Relaxed surfaces of Nb3CP (Cmcm)

Miller indices refer to the conventional cell with roughly a = 3.3 Å, b = 10.6 Å, c = 8.1 Å. A slab's termination, or an adsorbate's site, needn't be the most stable one. Unless it was free, the lattice is the bulk crystal's, which may come from another functional.

A (130) slab with Nb6P4 beyond the crystal's formula (8 C, 30 Nb and 12 P atoms), relaxed in r2SCAN:
50
Lattice="7.2478 0 0 0 8.0622 0 0 0 28.1268" pbc="T T F"
P 0.307 0.243 8.131
P 4.603 5.992 8.623
Nb 7.188 6.055 9.125
Nb 2.525 7.522 9.08
C 0.297 3.978 9.218
Nb 2.444 4.496 9.206
P 3.37 2.015 9.414
Nb 5.388 0.466 9.546
Nb 5.421 3.596 9.57
Nb 0.825 2.025 9.758
P 2.158 6.09 11.039
Nb 4.711 6.053 11.155
Nb 0.187 4.464 11.527
Nb 0.163 7.603 11.541
C 5.221 0.007 11.657
C 5.234 4.016 11.654
Nb 3.054 0.501 11.826
Nb 3.053 3.537 11.829
P 1.026 2.01 12.211
Nb 5.765 2.007 12.165
Nb 2.424 6.047 13.496
P 7.177 6.06 13.501
Nb 5.103 4.525 13.819
Nb 5.106 7.587 13.846
C 2.946 0 14.063
C 2.946 4.031 14.063
Nb 0.785 0.475 14.281
Nb 0.789 3.537 14.308
Nb 3.468 2.015 14.631
P 5.962 2.002 14.626
P 4.866 6.053 15.915
Nb 0.126 6.055 15.962
Nb 2.839 4.525 16.298
Nb 2.838 7.562 16.301
C 0.658 4.046 16.472
C 0.671 8.056 16.47
Nb 5.729 0.459 16.586
Nb 5.705 3.598 16.6
Nb 1.18 2.009 16.972
P 3.733 1.972 17.087
Nb 5.066 6.037 18.369
Nb 0.47 4.466 18.557
Nb 0.504 7.596 18.581
P 2.522 6.047 18.713
Nb 3.448 3.567 18.92
C 5.595 4.084 18.909
Nb 3.367 0.54 19.047
Nb 5.951 2.007 19.002
P 1.289 2.07 19.504
P 5.585 7.819 19.996

A (130) slab (10 C, 30 Nb and 10 P atoms), relaxed in r2SCAN:
50
Lattice="7.2478 0 0 0 8.0622 0 0 0 25.5691" pbc="T T F"
P 1.943 6.047 7.325
Nb 4.467 6.047 7.785
C 4.895 0.056 7.897
C 4.895 3.975 7.897
Nb 7.025 4.513 7.899
Nb 7.025 7.58 7.899
P 0.692 2.016 8.027
Nb 2.78 0.489 8.285
Nb 2.78 3.542 8.285
Nb 5.443 2.016 8.508
P 6.81 6.047 9.786
Nb 2.076 6.047 9.865
Nb 4.791 4.489 10.222
Nb 4.791 7.605 10.222
C 2.598 0.012 10.369
C 2.598 4.019 10.369
Nb 0.423 0.492 10.553
Nb 0.423 3.539 10.553
Nb 3.126 2.016 10.902
P 5.645 2.016 10.938
P 4.544 6.047 12.214
Nb 7.041 6.047 12.223
Nb 2.482 4.513 12.546
Nb 2.482 7.581 12.546
C 0.318 0 12.785
C 0.318 4.031 12.785
Nb 5.402 0.482 13.023
Nb 5.402 3.549 13.023
Nb 0.843 2.016 13.346
P 3.339 2.016 13.356
P 2.238 6.047 14.631
Nb 4.758 6.047 14.667
Nb 0.213 4.523 15.016
Nb 0.213 7.57 15.016
C 5.286 4.043 15.2
C 5.286 8.05 15.2
Nb 3.092 0.458 15.347
Nb 3.092 3.573 15.347
Nb 5.808 2.016 15.704
P 1.073 2.016 15.783
Nb 2.44 6.047 17.061
Nb 5.103 4.52 17.284
Nb 5.103 7.573 17.284
P 7.191 6.047 17.542
Nb 0.859 0.482 17.67
Nb 0.859 3.549 17.67
C 2.988 4.087 17.672
C 2.988 8.006 17.672
Nb 3.416 2.016 17.784
P 5.941 2.016 18.244

A (130) slab with P2 beyond the crystal's formula (20 C, 60 Nb and 22 P atoms), relaxed in r2SCAN:
102
Lattice="8.0622 0 0 0 14.4955 0 0 0 30.3963" pbc="T T F"
P 6.047 10.479 8.394
P 6.047 0.408 9.694
P 6.047 7.52 9.797
Nb 6.047 12.397 9.954
Nb 6.047 5.044 10.221
Nb 4.508 9.795 10.229
Nb 7.585 9.795 10.229
Nb 4.506 2.536 10.312
Nb 7.588 2.536 10.312
C 0.066 4.671 10.313
C 3.965 4.671 10.313
P 2.016 1.636 10.425
P 2.016 8.882 10.428
C 0.038 11.968 10.408
C 3.993 11.968 10.408
Nb 0.48 6.791 10.691
Nb 3.551 6.791 10.691
Nb 0.482 14.058 10.71
Nb 3.549 14.058 10.71
Nb 2.016 4.124 10.922
Nb 2.016 11.378 10.926
P 6.047 2.743 12.199
P 6.047 9.968 12.178
Nb 6.047 0.236 12.258
Nb 6.047 7.473 12.305
Nb 4.478 4.763 12.637
Nb 7.615 4.763 12.637
Nb 4.513 12.004 12.62
Nb 7.581 12.004 12.62
C 0.018 6.954 12.783
C 4.013 6.954 12.783
C 0.008 14.195 12.781
C 4.023 14.195 12.781
Nb 0.484 1.878 12.972
Nb 3.547 1.878 12.972
Nb 0.485 9.128 12.986
Nb 3.546 9.128 12.986
Nb 2.016 6.419 13.318
P 2.016 11.157 13.348
Nb 2.016 13.676 13.341
P 2.016 3.901 13.352
Nb 6.047 2.52 14.64
P 6.047 5.013 14.613
Nb 6.047 9.771 14.637
P 6.047 12.263 14.638
Nb 4.51 7.071 14.963
Nb 7.583 7.071 14.963
Nb 4.514 14.319 14.954
Nb 7.58 14.319 14.954
C 0 1.992 15.198
C 4.031 1.992 15.198
C 0 9.24 15.198
C 4.031 9.24 15.198
Nb 0.483 4.16 15.443
Nb 3.548 4.16 15.443
Nb 0.479 11.408 15.433
Nb 3.552 11.408 15.433
Nb 2.016 1.464 15.756
P 2.016 6.217 15.759
Nb 2.016 8.708 15.759
P 2.016 13.466 15.783
P 6.047 0.083 17.044
P 6.047 7.322 17.049
Nb 6.047 4.804 17.056
Nb 6.047 12.061 17.079
Nb 4.515 2.106 17.424
Nb 7.578 2.106 17.424
Nb 4.516 9.351 17.41
Nb 7.577 9.351 17.41
C 4.039 4.284 17.615
C 8.054 4.284 17.615
C 4.049 11.526 17.614
C 8.045 11.526 17.614
Nb 0.481 6.476 17.776
Nb 3.55 6.476 17.776
Nb 0.447 13.716 17.76
Nb 3.584 13.716 17.76
Nb 2.016 3.748 18.138
Nb 2.016 11.006 18.091
P 2.016 1.241 18.197
P 2.016 8.511 18.218
Nb 6.047 7.101 19.471
Nb 6.047 14.355 19.474
Nb 4.513 4.422 19.686
Nb 7.58 4.422 19.686
Nb 4.511 11.688 19.705
Nb 7.582 11.688 19.705
P 6.047 2.348 19.972
C 4.069 6.512 19.989
C 8.024 6.512 19.989
P 6.047 9.598 19.969
Nb 0.475 1.448 20.084
Nb 3.557 1.448 20.084
C 4.097 13.808 20.084
C 7.996 13.808 20.084
Nb 0.477 8.684 20.168
Nb 3.554 8.684 20.168
Nb 2.016 13.435 20.175
Nb 2.016 6.083 20.443
P 2.016 10.959 20.599
P 2.016 3.576 20.703
P 2.016 8 22.002

A (130) slab with Nb6P2 beyond the crystal's formula (18 C, 60 Nb and 20 P atoms), relaxed in r2SCAN:
98
Lattice="8.0622 0 0 0 14.4955 0 0 0 25.5691" pbc="T T F"
P 6.018 5.276 7.324
P 6.13 12.479 7.35
Nb 6.058 2.744 7.819
Nb 4.542 0.207 7.892
Nb 7.599 0.19 7.915
C 0.07 2.342 7.901
C 3.977 2.337 7.907
Nb 7.551 7.3 7.881
Nb 4.466 7.43 7.916
C 3.984 9.59 7.922
Nb 6.141 9.869 7.898
P 2 6.563 7.97
P 2.06 13.786 8.017
Nb 0.488 4.474 8.289
Nb 3.541 4.464 8.293
Nb 3.629 11.71 8.252
Nb 0.515 11.812 8.331
Nb 2.024 1.792 8.51
Nb 1.99 9.083 8.471
P 6.049 0.426 9.793
P 6.065 7.703 9.763
Nb 6.051 5.16 9.87
Nb 6.055 12.398 9.89
Nb 4.487 2.449 10.231
Nb 7.607 2.45 10.234
Nb 4.456 9.694 10.22
Nb 7.6 9.698 10.246
C 0.01 4.644 10.387
C 4.022 4.646 10.377
C 0.01 11.907 10.395
C 4.015 11.887 10.359
Nb 3.54 6.831 10.547
Nb 0.481 6.825 10.554
Nb 0.502 14.08 10.563
Nb 3.547 14.057 10.553
P 2.023 1.607 10.942
Nb 2.016 4.128 10.899
P 2.013 8.837 10.912
Nb 2.011 11.361 10.882
Nb 6.044 0.211 12.229
P 6.049 2.703 12.224
Nb 6.047 7.451 12.209
P 6.049 9.942 12.216
Nb 4.511 12.005 12.543
Nb 4.523 4.773 12.55
Nb 7.579 4.759 12.569
Nb 7.577 12.017 12.551
C 0 6.93 12.785
C 4.031 6.93 12.785
C 0 14.178 12.785
C 4.031 14.178 12.785
Nb 0.485 1.843 13.018
Nb 3.551 1.855 13.026
Nb 0.483 9.101 13
Nb 3.539 9.087 13.019
P 2.013 11.156 13.345
Nb 2.018 13.649 13.34
P 2.013 3.918 13.353
Nb 2.015 6.408 13.36
P 6.039 12.253 14.627
Nb 6.051 2.499 14.687
P 6.049 5.022 14.657
Nb 6.046 9.731 14.67
Nb 4.522 7.029 15.022
Nb 7.582 7.034 15.016
Nb 4.515 14.298 15.016
Nb 7.56 14.275 15.006
C 4.047 1.973 15.21
C 8.052 1.953 15.174
C 4.04 9.214 15.192
C 8.052 9.216 15.182
Nb 0.463 4.161 15.323
Nb 3.606 4.165 15.349
Nb 0.455 11.409 15.335
Nb 3.575 11.411 15.338
Nb 2.007 1.462 15.679
Nb 2.012 8.7 15.699
P 1.997 6.157 15.807
P 2.014 13.433 15.776
Nb 6.072 4.777 17.098
Nb 6.039 12.068 17.059
Nb 7.547 2.048 17.238
Nb 4.434 2.149 17.317
Nb 4.521 9.396 17.276
Nb 7.574 9.386 17.28
P 6.002 0.073 17.552
C 4.078 4.27 17.647
P 6.062 7.297 17.599
Nb 1.921 3.991 17.671
Nb 3.596 6.429 17.653
Nb 0.511 6.56 17.688
C 4.085 11.522 17.662
C 7.992 11.518 17.668
Nb 0.463 13.67 17.654
Nb 3.52 13.653 17.677
Nb 2.004 11.115 17.75
P 1.932 1.381 18.219
P 2.044 8.584 18.246
